Relaxed surfaces of KHf2P3O12 (R-3c)

Miller indices refer to the conventional cell with roughly a = 8.7 Å, c = 23.8 Å. A slab's termination, or an adsorbate's site, needn't be the most stable one. Unless it was free, the lattice is the bulk crystal's, which may come from another functional.

A (01-12) slab (8 Hf, 4 K, 48 O and 12 P atoms), relaxed in r2SCAN:
72
Lattice="8.7303 0 0 0 9.4209 0 0 0 28.335" pbc="T T F"
O 3.623 1.638 7.754
O 0.814 6.482 7.77
K 0.198 8.935 7.97
P 3.016 1.313 9.045
O 1.472 1.651 9.137
P 1.34 6.039 9.077
O 2.852 6.346 9.278
O 1.168 4.513 9.352
O 3.086 9.187 9.382
O 7.658 1.219 9.904
Hf 4.223 7.625 9.943
O 5.902 8.851 9.865
Hf 0.139 2.932 9.96
O 7.176 4.092 9.959
O 5.512 6.005 9.967
O 3.62 2.035 10.294
O 0.627 6.785 10.261
P 6.801 0.281 10.774
P 6.271 4.987 10.818
O 5.292 4.099 11.605
O 7.724 8.777 11.586
O 5.975 1.124 11.751
O 7.112 5.77 11.847
O 0.544 3.024 11.872
O 3.869 7.749 11.869
Hf 4.348 2.329 12.107
Hf 8.703 7.031 12.131
O 1.071 5.361 12.743
O 3.292 0.64 12.774
O 2.792 3.555 12.803
O 1.579 8.244 12.753
P 3.064 8.566 12.934
P 1.306 3.871 12.951
O 5.143 2.638 14.039
K 4.457 5.392 14.087
O 7.934 7.39 14.051
K 0.092 0.649 14.248
O 0.778 3.403 14.296
O 3.569 8.071 14.284
P 5.671 2.17 15.384
P 7.429 6.896 15.401
O 7.157 2.486 15.532
O 5.436 0.679 15.592
O 7.657 5.4 15.561
O 5.945 7.218 15.582
Hf 8.713 3.712 16.228
Hf 4.338 8.431 16.204
O 2.747 0.27 16.488
O 4.909 3.017 16.463
O 8.234 7.713 16.466
O 1.61 4.917 16.584
O 0.926 1.942 16.73
O 3.359 6.685 16.749
P 1.906 1.054 17.517
P 2.436 5.759 17.561
O 7.985 4.006 18.041
O 4.992 8.677 18.074
O 1.147 0.036 18.368
O 2.811 1.949 18.376
Hf 4.504 3.109 18.375
O 3.293 4.822 18.431
Hf 8.588 7.837 18.392
O 1.537 6.611 18.47
O 5.533 1.528 18.983
O 7.451 6.275 18.953
O 7.218 9.116 19.057
O 5.837 4.39 19.198
P 5.705 0.002 19.258
P 7.381 4.728 19.291
K 4.564 6.527 20.365
O 7.988 4.403 20.581
O 5.179 8.98 20.565

A (01-12) slab (12 Hf, 6 K, 72 O and 18 P atoms), relaxed in r2SCAN with the first 42 atoms held:
108
Lattice="8.7303 0 0 0 9.4209 0 0 0 34.7225" pbc="T T F"
O 0.64 3.402 14.127
O 3.725 8.113 14.127
K 0 0.665 14.168
O 5.005 2.639 14.208
K 4.365 5.376 14.168
O 8.09 7.349 14.208
P 5.618 2.159 15.528
P 7.477 6.869 15.528
O 5.471 0.639 15.638
O 7.112 2.496 15.558
O 7.624 5.349 15.638
O 5.983 7.206 15.558
Hf 0 3.678 16.075
Hf 4.365 8.388 16.075
O 2.718 0.137 16.43
O 1.647 4.848 16.43
O 0.978 1.903 16.494
O 3.387 6.613 16.494
O 4.906 2.883 16.674
O 8.189 7.594 16.674
P 1.859 0.998 17.361
P 2.506 5.708 17.361
O 8.189 3.823 18.049
O 4.906 8.533 18.049
O 0.978 0.093 18.228
O 3.387 4.803 18.228
O 2.718 1.858 18.292
O 1.647 6.569 18.292
Hf 4.365 3.028 18.647
Hf 0 7.739 18.647
O 5.471 1.357 19.084
O 7.624 6.067 19.084
O 5.983 4.21 19.165
P 7.477 4.547 19.195
O 7.112 8.921 19.165
P 5.618 9.258 19.195
O 8.09 4.067 20.514
O 5.005 8.778 20.514
K 0 1.33 20.555
O 3.725 3.304 20.596
K 4.365 6.041 20.555
O 0.64 8.014 20.596
O 3.753 1.888 7.797
O 0.679 6.665 7.804
K 0.253 9.124 7.916
P 3.097 1.477 9.039
O 1.541 1.798 9.077
P 1.28 6.188 9.068
O 2.806 6.493 9.172
O 1.117 4.652 9.285
O 3.165 9.331 9.274
Hf 4.23 7.714 9.842
O 7.713 1.261 9.937
Hf 0.136 3.028 9.859
O 5.942 8.91 9.916
O 7.149 4.159 9.993
O 5.457 6.046 10.001
O 3.649 2.128 10.349
O 0.643 6.89 10.316
P 6.837 0.348 10.82
P 6.252 5.057 10.858
O 0.62 3.092 11.729
O 5.313 4.169 11.695
O 3.785 7.841 11.724
O 7.732 8.854 11.68
O 6.014 1.217 11.782
O 7.105 5.87 11.855
Hf 4.377 2.389 12.183
Hf 8.703 7.088 12.199
O 3.27 0.708 12.73
O 1.098 5.408 12.696
O 2.792 3.597 12.834
O 1.583 8.299 12.804
P 1.306 3.914 12.86
P 3.069 8.631 12.856
P 3.069 2.785 21.866
O 1.583 3.117 21.918
P 1.306 7.503 21.862
O 2.792 7.819 21.889
O 3.27 1.287 21.993
O 1.098 6.008 22.027
Hf 8.703 4.329 22.524
Hf 4.377 9.028 22.54
O 6.014 0.779 22.94
O 7.105 5.546 22.868
O 7.732 2.563 23.043
O 3.785 3.575 22.998
O 5.313 7.247 23.027
O 0.62 8.324 22.993
P 6.837 1.648 23.903
P 6.252 6.359 23.865
O 0.643 4.526 24.406
O 3.649 9.288 24.373
O 5.457 5.371 24.722
O 7.149 7.258 24.73
O 7.713 0.735 24.785
O 5.942 2.506 24.807
Hf 4.23 3.702 24.881
Hf 0.136 8.388 24.864
O 3.165 2.085 25.449
O 1.117 6.765 25.438
O 1.541 0.198 25.645
O 2.806 4.924 25.55
P 3.097 0.518 25.683
P 1.28 5.229 25.654
K 0.253 2.293 26.806
O 3.753 0.108 26.926
O 0.679 4.752 26.919
